Relaxed point defects in Zr2C (P-3m1)

Each is one defect in a periodic cell, named by the atoms that it adds and removes. Nearby atoms may have rearranged, and its site needn't be the most stable one. Unless it was free, the lattice is the bulk crystal's, which may come from another functional.

O in place of one C atom (C17OZr36), relaxed in r2SCAN:
54
Lattice="-9.9723 0 0 4.9861 -8.6362 0 14.9584 -8.6362 10.9155" pbc="T T T"
O -4.97 -8.632 0.002
C -1.659 -8.632 0.002
C 1.682 -8.632 0.002
C -6.629 -5.761 0.002
C -3.316 -5.763 0.004
C 0.015 -5.753 0.017
C -8.302 -2.866 -0.001
C -1.643 -2.868 0.001
Zr 0.005 -9.601 1.269
Zr 3.333 -9.595 1.278
Zr 6.678 -9.601 1.285
Zr -1.658 -6.719 1.278
Zr 1.686 -6.72 1.276
Zr 5 -6.709 1.277
Zr -3.314 -3.833 1.266
Zr 0.013 -3.823 1.276
Zr 3.342 -3.822 1.271
Zr 1.662 -10.553 4.182
Zr 4.979 -10.554 4.179
Zr 8.303 -10.553 4.172
Zr -0.006 -7.67 4.197
Zr 3.32 -7.676 4.18
Zr 6.643 -7.672 4.182
Zr -1.665 -4.799 4.196
Zr 1.654 -4.799 4.194
Zr 4.983 -4.801 4.183
C 9.97 -11.515 5.448
C 3.317 -11.517 5.46
C 6.643 -11.519 5.455
C 1.653 -8.635 5.459
C 4.981 -8.635 5.459
C 8.309 -8.635 5.459
C -0.002 -5.754 5.471
C 3.317 -5.752 5.459
C 6.643 -5.751 5.464
Zr 4.983 -12.469 6.736
Zr 8.307 -12.471 6.723
Zr 11.626 -12.471 6.725
Zr 3.32 -9.594 6.739
Zr 6.644 -9.598 6.737
Zr 9.966 -9.599 6.721
Zr 1.662 -6.717 6.736
Zr 4.979 -6.715 6.741
Zr 8.303 -6.717 6.747
Zr 9.986 -13.442 9.643
Zr 13.314 -13.443 9.649
Zr 5 -10.556 9.642
Zr 8.314 -10.545 9.641
Zr 11.659 -10.545 9.643
Zr 3.333 -7.67 9.641
Zr 6.678 -7.664 9.634
Zr 9.977 -7.664 9.649
Zr 6.659 -13.432 9.653
C 9.988 -11.511 10.902
